Relaxed surfaces of Li2NiMn3O8 (P4332)

Miller indices refer to the conventional cell with roughly a = 8.1 Å. A slab's termination, or an adsorbate's site, needn't be the most stable one. Unless it was free, the lattice is the bulk crystal's, which may come from another functional.

A (100) slab with H added as an adsorbate (1 H, 8 Li, 12 Mn, 4 Ni and 32 O atoms, net moment 31 μB), relaxed in r2SCAN with the first 15 atoms held:
57
Lattice="8.1404 0 0 0 8.1404 0 0 0 22.3619" pbc="T T F"
Li 5.608 2.595 6.493
O 6.981 6.91 6.718
O 1.205 1.211 6.828
O 2.929 2.857 6.783
O 7.334 3.209 6.826
O 5.321 5.122 6.793
Mn 5.121 7.032 6.872
O 4.968 0.883 7.028
Ni 3.029 1.025 6.979
Mn 1.115 2.999 6.998
O 0.943 4.96 7.006
Mn 7.142 5.126 6.994
O 3.201 7.247 7.062
Li 0.028 8.084 7.731
Li 4.004 4.103 7.857
O 1.003 3.191 8.789
O 7.305 5.062 8.799
Mn 5.082 0.986 8.945
Ni 7.14 3.036 8.921
Mn 1.064 5.113 8.886
O 1.179 6.981 8.934
Mn 3.074 7.129 8.946
O 3.182 0.851 8.965
O 5.129 2.868 8.982
O 2.963 5.208 9.009
O 4.956 7.237 8.981
O 6.968 1.006 9.087
Li 2.013 2.03 9.911
Li 6.084 6.077 9.947
O 5.164 1.135 10.849
O 1.142 5.077 10.778
O 6.939 2.92 10.935
Mn 5.038 3.059 10.941
O 3.157 3.159 10.877
Mn 3.031 5.037 10.938
O 2.987 6.931 10.89
Ni 0.973 7.105 10.921
Mn 7.058 1.059 10.977
O 4.936 4.924 10.967
O 0.818 0.992 11.059
O 7.102 7.27 11.091
Li 4.025 0.084 11.912
Li 8.097 4.053 12.177
O 4.88 3.06 12.797
O 3.066 4.906 12.831
O 7.206 0.911 12.872
Mn 0.988 1.079 12.864
Mn 7.108 7.087 12.877
Mn 2.994 2.955 12.989
Ni 5.105 5.049 12.955
O 0.804 7.287 13.026
O 2.799 1.038 13.093
O 1.122 2.839 13.161
O 6.998 5.377 13.156
O 5.136 7.162 13.175
Li 2.465 6.584 13.298
H 5.001 7.696 13.966

A (100) slab with H added as an adsorbate (1 H, 8 Li, 12 Mn, 4 Ni and 32 O atoms, net moment 31 μB), relaxed in r2SCAN with the first 15 atoms held:
57
Lattice="8.1404 0 0 0 8.1404 0 0 0 22.3619" pbc="T T F"
Li 5.608 2.595 6.493
O 6.981 6.91 6.718
O 1.205 1.211 6.828
O 2.929 2.857 6.783
O 7.334 3.209 6.826
O 5.321 5.122 6.793
Mn 5.121 7.032 6.872
O 4.968 0.883 7.028
Ni 3.029 1.025 6.979
Mn 1.115 2.999 6.998
O 0.943 4.96 7.006
Mn 7.142 5.126 6.994
O 3.201 7.247 7.062
Li 0.028 8.084 7.731
Li 4.004 4.103 7.857
O 1.005 3.191 8.79
O 7.304 5.065 8.8
Mn 5.068 0.975 8.939
Ni 7.141 3.041 8.902
Mn 1.065 5.118 8.893
O 3.185 0.853 8.964
O 5.131 2.856 8.97
O 2.963 5.211 9.005
O 1.178 6.985 8.957
Mn 3.069 7.125 8.955
O 4.956 7.234 8.979
O 6.98 0.994 9.076
Li 2.018 2.026 9.922
Li 6.102 6.099 9.974
O 5.176 1.116 10.841
O 1.152 5.077 10.778
Mn 7.065 1.047 10.915
O 6.949 2.909 10.907
Mn 5.044 3.051 10.918
O 3.169 3.153 10.881
O 4.945 4.901 10.935
Mn 3.045 5.04 10.939
O 2.996 6.929 10.894
Ni 0.978 7.107 10.976
O 0.814 1.009 11.083
O 7.118 7.292 11.115
Li 4.137 8.132 12.025
Li 0.031 4.078 12.103
O 4.934 3.025 12.793
O 3.083 4.909 12.821
O 7.117 1.033 12.907
Mn 1.036 1.111 12.882
Ni 5.14 5.067 12.921
Mn 6.979 7.035 12.919
Mn 3.025 2.977 12.994
O 2.807 1.064 13.061
O 7.074 5.318 13.072
O 0.778 7.389 13.074
H 6.469 1.709 13.198
O 1.156 2.877 13.189
O 5.228 7.031 13.169
Li 2.425 6.579 13.393

A (100) slab with H added as an adsorbate (1 H, 8 Li, 12 Mn, 4 Ni and 32 O atoms, net moment 33 μB), relaxed in r2SCAN with the first 15 atoms held:
57
Lattice="8.1404 0 0 0 8.1404 0 0 0 22.3619" pbc="T T F"
Li 5.608 2.595 6.493
O 6.981 6.91 6.718
O 1.205 1.211 6.828
O 2.929 2.857 6.783
O 7.334 3.209 6.826
O 5.321 5.122 6.793
Mn 5.121 7.032 6.872
O 4.968 0.883 7.028
Ni 3.029 1.025 6.979
Mn 1.115 2.999 6.998
O 0.943 4.96 7.006
Mn 7.142 5.126 6.994
O 3.201 7.247 7.062
Li 0.028 8.084 7.731
Li 4.004 4.103 7.857
O 1.006 3.189 8.791
O 7.306 5.057 8.798
Mn 5.074 0.977 8.945
Ni 7.142 3.028 8.906
Mn 1.067 5.117 8.889
O 3.182 0.856 8.963
O 5.132 2.851 8.973
O 2.957 5.218 8.991
O 1.178 6.987 8.953
Mn 3.071 7.133 8.951
O 4.953 7.237 8.976
O 6.97 0.987 9.084
Li 2.02 2.02 9.922
Li 6.091 6.086 9.925
O 4.933 4.904 10.823
O 1.161 5.076 10.778
O 5.167 1.124 10.857
O 6.948 2.892 10.913
Mn 5.039 3.068 10.923
O 3.163 3.161 10.882
Mn 3.074 5.049 10.914
O 3.006 6.939 10.9
Mn 7.055 1.037 10.952
Ni 0.984 7.092 10.961
O 0.815 0.982 11.076
O 7.127 7.233 11.107
Li 0.04 3.982 11.972
Li 4.171 0.043 12.058
O 4.884 3.131 12.805
O 3.123 4.951 12.821
O 7.148 0.875 12.87
Mn 0.992 1.067 12.878
Mn 7.01 7.157 12.902
Mn 2.994 2.98 12.988
Ni 5.078 5.049 13.005
O 2.792 1.057 13.081
O 7.048 5.182 13.125
O 0.793 7.308 13.087
O 1.114 2.855 13.154
O 5.264 6.937 13.182
Li 2.547 6.692 13.282
H 7.394 4.885 13.975

A (100) slab with H added as an adsorbate (1 H, 8 Li, 12 Mn, 4 Ni and 32 O atoms, net moment 33 μB), relaxed in r2SCAN with the first 15 atoms held:
57
Lattice="8.1404 0 0 0 8.1404 0 0 0 22.3619" pbc="T T F"
Li 5.608 2.595 6.493
O 6.981 6.91 6.718
O 1.205 1.211 6.828
O 2.929 2.857 6.783
O 7.334 3.209 6.826
O 5.321 5.122 6.793
Mn 5.121 7.032 6.872
O 4.968 0.883 7.028
Ni 3.029 1.025 6.979
Mn 1.115 2.999 6.998
O 0.943 4.96 7.006
Mn 7.142 5.126 6.994
O 3.201 7.247 7.062
Li 0.028 8.084 7.731
Li 4.004 4.103 7.857
O 1.015 3.188 8.791
O 7.307 5.056 8.799
Mn 5.078 0.958 8.944
Ni 7.156 3.027 8.897
Mn 1.066 5.115 8.897
O 3.18 0.851 8.964
O 5.118 2.861 8.961
O 2.957 5.21 9.004
O 1.175 6.983 8.956
Mn 3.064 7.129 8.953
O 4.954 7.235 8.979
O 6.962 1.001 9.07
Li 2.024 2.029 9.937
Li 6.113 6.104 9.954
O 5.157 1.139 10.849
Mn 5.054 3.083 10.82
O 4.945 4.888 10.813
O 1.162 5.078 10.793
O 6.935 2.929 10.897
O 3.181 3.157 10.916
Mn 3.065 5.05 10.935
O 2.997 6.936 10.889
Mn 7.052 1.048 10.964
Ni 0.974 7.106 10.972
O 0.807 1.007 11.078
O 7.11 7.285 11.099
Li 4.092 0.032 12.022
Li 8.091 4.114 12.114
O 4.963 3.137 12.844
O 3.143 4.932 12.843
O 7.135 0.991 12.86
Mn 0.936 1.09 12.882
Mn 6.962 7.111 12.91
Mn 2.921 2.981 13.007
Ni 5.101 5.165 13.02
O 2.765 1.108 13.088
O 6.944 5.357 13.113
O 0.776 7.355 13.069
H 5.633 2.522 13.196
O 1.092 2.896 13.166
O 5.177 7.04 13.17
Li 2.453 6.603 13.413

A (100) slab with H added as an adsorbate (1 H, 8 Li, 12 Mn, 4 Ni and 32 O atoms, net moment 31 μB), relaxed in r2SCAN with the first 15 atoms held:
57
Lattice="8.1404 0 0 0 8.1404 0 0 0 22.3619" pbc="T T F"
Li 5.608 2.595 6.493
O 6.981 6.91 6.718
O 1.205 1.211 6.828
O 2.929 2.857 6.783
O 7.334 3.209 6.826
O 5.321 5.122 6.793
Mn 5.121 7.032 6.872
O 4.968 0.883 7.028
Ni 3.029 1.025 6.979
Mn 1.115 2.999 6.998
O 0.943 4.96 7.006
Mn 7.142 5.126 6.994
O 3.201 7.247 7.062
Li 0.028 8.084 7.731
Li 4.004 4.103 7.857
O 1.005 3.192 8.79
O 7.307 5.063 8.8
Mn 5.077 0.981 8.942
Ni 7.138 3.033 8.908
Mn 1.07 5.119 8.884
O 3.184 0.854 8.962
O 5.129 2.859 8.978
O 2.968 5.217 9.005
O 1.183 6.986 8.952
Mn 3.076 7.132 8.955
O 4.957 7.235 8.978
O 6.971 0.994 9.075
Li 2.019 2.02 9.914
Li 6.085 6.082 9.949
O 5.168 1.118 10.846
O 1.152 5.079 10.769
Mn 7.06 1.044 10.947
O 6.94 2.897 10.915
Mn 5.029 3.048 10.94
O 3.155 3.164 10.872
Mn 3.044 5.048 10.936
O 3.004 6.938 10.911
O 4.948 4.908 10.951
Ni 0.984 7.101 10.959
O 0.817 0.993 11.068
O 7.132 7.244 11.104
Li 0.04 3.986 11.971
Li 4.181 0.075 12.083
O 4.861 3.067 12.793
O 3.057 4.935 12.819
O 7.157 0.903 12.86
Mn 0.986 1.078 12.873
Ni 5.089 5.069 12.935
Mn 7.022 7.182 12.9
Mn 2.975 2.976 12.988
O 2.783 1.061 13.084
O 7.125 5.224 13.108
O 0.804 7.329 13.082
O 1.098 2.861 13.16
O 5.29 7.004 13.181
Li 2.544 6.701 13.268
H 7.532 4.94 13.935

A (100) slab with H added as an adsorbate (1 H, 8 Li, 12 Mn, 4 Ni and 32 O atoms, net moment 31 μB), relaxed in r2SCAN with the first 15 atoms held:
57
Lattice="8.1404 0 0 0 8.1404 0 0 0 22.3619" pbc="T T F"
Li 5.608 2.595 6.493
O 6.981 6.91 6.718
O 1.205 1.211 6.828
O 2.929 2.857 6.783
O 7.334 3.209 6.826
O 5.321 5.122 6.793
Mn 5.121 7.032 6.872
O 4.968 0.883 7.028
Ni 3.029 1.025 6.979
Mn 1.115 2.999 6.998
O 0.943 4.96 7.006
Mn 7.142 5.126 6.994
O 3.201 7.247 7.062
Li 0.028 8.084 7.731
Li 4.004 4.103 7.857
O 1.013 3.189 8.79
O 7.307 5.059 8.8
Mn 5.08 0.961 8.942
Ni 7.152 3.032 8.902
Mn 1.067 5.115 8.894
O 3.182 0.849 8.963
O 5.116 2.876 8.981
O 2.966 5.206 9.013
O 1.179 6.98 8.954
Mn 3.067 7.126 8.958
O 4.959 7.236 8.982
O 6.961 1.009 9.063
Li 2.023 2.027 9.93
Li 6.109 6.102 9.977
O 5.158 1.138 10.841
Mn 5.052 3.061 10.847
O 1.154 5.074 10.783
O 6.93 2.933 10.902
O 3.179 3.151 10.905
O 4.947 4.9 10.939
Mn 3.038 5.041 10.948
O 2.994 6.928 10.891
Mn 7.062 1.051 10.963
Ni 0.976 7.111 10.972
O 0.811 1.014 11.071
O 7.119 7.296 11.092
Li 4.087 0.034 12.037
Li 8.116 4.114 12.123
O 7.145 1.009 12.85
O 4.941 3.034 12.845
O 3.087 4.901 12.837
Mn 0.941 1.095 12.878
Ni 5.136 5.163 12.915
Mn 6.984 7.119 12.907
Mn 2.915 2.965 13.011
O 2.762 1.101 13.089
O 7.048 5.376 13.083
O 5.216 7.101 13.136
O 0.794 7.371 13.061
H 5.593 2.387 13.176
O 1.089 2.893 13.178
Li 2.405 6.548 13.435

A (100) slab (8 Li, 12 Mn, 4 Ni and 32 O atoms, net moment 32 μB), relaxed in r2SCAN with the first 15 atoms held:
56
Lattice="8.1404 0 0 0 8.1404 0 0 0 22.3619" pbc="T T F"
Li 5.608 2.595 6.493
O 6.981 6.91 6.718
O 1.205 1.211 6.828
O 2.929 2.857 6.783
O 7.334 3.209 6.826
O 5.321 5.122 6.793
Mn 5.121 7.032 6.872
O 4.968 0.883 7.028
Ni 3.029 1.025 6.979
Mn 1.115 2.999 6.998
O 0.943 4.96 7.006
Mn 7.142 5.126 6.994
O 3.201 7.247 7.062
Li 0.028 8.084 7.731
Li 4.004 4.103 7.857
O 1.011 3.189 8.79
O 7.308 5.056 8.799
Mn 5.082 0.98 8.946
Ni 7.149 3.026 8.912
Mn 1.063 5.112 8.888
O 1.176 6.979 8.947
Mn 3.069 7.137 8.949
O 3.18 0.855 8.963
O 5.131 2.865 8.977
O 2.963 5.212 9.002
O 4.953 7.239 8.979
O 6.964 0.998 9.076
Li 2.02 2.028 9.931
Li 6.106 6.097 9.932
O 1.162 5.066 10.786
O 5.164 1.143 10.858
O 6.951 2.91 10.914
Mn 5.057 3.067 10.912
O 3.175 3.169 10.883
O 4.947 4.925 10.897
Mn 3.043 5.05 10.916
O 2.995 6.935 10.886
Mn 7.064 1.042 10.974
Ni 0.976 7.095 10.951
O 0.818 0.984 11.063
O 7.114 7.259 11.074
Li 4.136 0.034 12.003
Li 8.097 4.014 12.135
O 4.929 3.176 12.796
O 3.157 4.956 12.83
O 7.182 0.892 12.855
Mn 0.986 1.051 12.869
Ni 5.096 5.095 12.88
Mn 7.011 7.069 12.866
Mn 3.009 2.96 12.991
O 6.918 5.282 13.033
O 0.791 7.279 13.043
O 2.809 1.043 13.067
O 1.15 2.836 13.149
O 5.195 6.928 13.081
Li 2.547 6.703 13.341
